Relaxed point defects in CuBeBr3 (C222)

Each is one defect in a periodic cell, named by the atoms that it adds and removes. Nearby atoms may have rearranged, and its site needn't be the most stable one. Unless it was free, the lattice is the bulk crystal's, which may come from another functional.

Se in place of one Br atom (Be10Br29Cu10Se, charge -1), loosely relaxed in r2SCAN+rVV10:
50
Lattice="-7.6985 -2.6744 -5.6268 7.6985 -2.6744 -5.6268 0 -10.6976 5.6268" pbc="T T T"
Be 2.562 -5.237 -8.558
Be -2.628 -5.342 -8.454
Cu -0.028 -7.95 -8.442
Br 3.882 -4.035 -7.158
Br -1.448 -9.424 -7.072
Br 1.472 -6.609 -7.099
Br -1.486 -4.044 -7.103
Cu -0.041 -5.366 -5.695
Cu -0.004 -10.732 -5.606
Cu 0.09 -15.906 -5.452
Se 1.611 -14.669 -4.315
Br 1.464 -9.433 -4.158
Br -6.262 -6.742 -4.162
Br -1.436 -6.645 -4.169
Br 1.436 -4.113 -4.197
Br 6.197 -3.949 -4.203
Br -1.454 -11.969 -4.144
Br 3.907 -11.968 -4.054
Br -3.864 -9.352 -4.082
Br 3.851 -6.698 -4.072
Br -3.827 -4.045 -4.085
Cu 0.122 -13.589 -2.979
Be -2.64 -10.713 -2.826
Be 2.639 -10.716 -2.783
Be -5.073 -8.014 -2.809
Cu 0.009 -8.045 -2.786
Be 5.062 -8.026 -2.79
Be -2.645 -5.35 -2.838
Be 2.635 -5.342 -2.822
Cu -0.01 -2.677 -2.844
Br -3.853 -12.038 -1.572
Br 3.836 -4.009 -1.554
Br 1.433 -11.968 -1.463
Br 3.856 -9.354 -1.517
Br -6.236 -9.296 -1.461
Br -3.843 -6.691 -1.541
Br 1.468 -6.623 -1.451
Br -1.449 -4.101 -1.462
Br 1.411 -1.273 -1.485
Br 6.242 -12.151 -1.435
Br -1.476 -9.427 -1.443
Cu 0.002 -10.711 0.005
Cu 0.005 -5.358 0.006
Br -1.488 -11.978 1.431
Br 1.451 -9.416 1.448
Br 3.84 -12.03 1.539
Br -1.44 -6.614 1.481
Be -2.659 -10.711 2.837
Be 2.613 -10.716 2.82
Cu -0.019 -8.073 2.862

Se in place of one Br atom (Be10Br29Cu10Se, charge +1), relaxed in r2SCAN+rVV10:
50
Lattice="-7.6985 -2.6744 -5.6268 7.6985 -2.6744 -5.6268 0 -10.6976 5.6268" pbc="T T T"
Be 2.638 -5.299 -8.503
Cu -0.021 -8.009 -8.404
Be -2.635 -5.299 -8.442
Br 3.868 -4.029 -7.16
Br -1.479 -9.435 -7.093
Br 1.462 -6.615 -7.077
Br -1.455 -4.024 -7.056
Cu 0.036 -15.873 -5.597
Cu 0 -10.681 -5.644
Cu 0.002 -5.353 -5.632
Se 1.511 -14.747 -4.255
Br -1.418 -11.947 -4.153
Br 1.46 -9.41 -4.202
Br -6.26 -6.738 -4.172
Br -1.444 -6.626 -4.177
Br 1.459 -4.062 -4.17
Br 6.301 -3.879 -4.182
Br 3.816 -12.053 -4.111
Br -3.843 -9.342 -4.089
Br 3.874 -6.652 -4.102
Br -3.834 -4.04 -4.084
Cu 0.156 -13.565 -2.894
Be -2.626 -10.681 -2.827
Be 2.625 -10.705 -2.837
Be -5.044 -8.008 -2.82
Cu 0.016 -8.03 -2.813
Be 5.034 -8.034 -2.838
Be -2.638 -5.344 -2.815
Be 2.668 -5.336 -2.817
Cu 0.022 -2.649 -2.82
Br -3.843 -12.007 -1.556
Br 3.835 -9.377 -1.566
Br 3.872 -3.98 -1.561
Br 6.212 -12.091 -1.505
Br 1.403 -11.964 -1.48
Br -6.247 -9.286 -1.463
Br -3.846 -6.679 -1.544
Br 1.479 -6.618 -1.459
Br 1.426 -1.223 -1.454
Br -1.457 -9.402 -1.442
Br -1.437 -4.072 -1.449
Cu 0.015 -10.694 0.004
Cu 0.011 -5.365 0.009
Br -1.46 -11.968 1.437
Br 1.458 -9.405 1.429
Br -1.479 -6.643 1.428
Br 3.842 -12.017 1.536
Be -2.686 -10.722 2.793
Be 2.66 -10.662 2.808
Cu 0.011 -8.006 2.802

Se in place of one Br atom (Be10Br29Cu10Se, atomic moments summing to 0.9 μB), relaxed in r2SCAN+rVV10:
50
Lattice="-7.6985 -2.6744 -5.6268 7.6985 -2.6744 -5.6268 0 -10.6976 5.6268" pbc="T T T"
Be 2.626 -5.325 -8.496
Cu -0.01 -8.018 -8.422
Be -2.634 -5.318 -8.436
Br 3.868 -4.041 -7.165
Br -1.462 -9.437 -7.08
Br 1.463 -6.632 -7.073
Br -1.466 -4.031 -7.07
Cu -0.023 -5.359 -5.661
Cu 0.03 -15.889 -5.567
Cu -0.002 -10.716 -5.625
Se 1.519 -14.771 -4.24
Br 1.469 -9.433 -4.179
Br -6.246 -6.761 -4.165
Br -1.432 -6.648 -4.174
Br 1.45 -4.09 -4.175
Br 6.276 -3.905 -4.17
Br 3.837 -12.053 -4.084
Br -1.433 -11.972 -4.14
Br -3.848 -9.367 -4.084
Br 3.875 -6.676 -4.084
Br -3.821 -4.057 -4.084
Cu 0.154 -13.562 -2.905
Be -2.627 -10.701 -2.817
Be 2.627 -10.718 -2.813
Be -5.052 -8.029 -2.81
Cu 0.019 -8.048 -2.792
Be 5.055 -8.039 -2.811
Be -2.626 -5.37 -2.822
Be 2.653 -5.35 -2.818
Cu 0.012 -2.67 -2.813
Br -3.848 -12.031 -1.557
Br 3.865 -4 -1.554
Br 6.22 -12.106 -1.498
Br 1.427 -11.979 -1.459
Br 3.849 -9.384 -1.545
Br -6.235 -9.304 -1.458
Br -3.834 -6.701 -1.541
Br 1.486 -6.625 -1.452
Br -1.438 -4.101 -1.456
Br 1.429 -1.242 -1.454
Br -1.464 -9.423 -1.437
Cu 0.005 -10.703 0.008
Cu 0.008 -5.371 0.006
Br -1.466 -11.989 1.44
Br 1.46 -9.418 1.442
Br -1.478 -6.634 1.441
Br 3.848 -12.027 1.539
Be -2.668 -10.736 2.803
Be 2.64 -10.686 2.81
Cu 0.003 -8.007 2.799
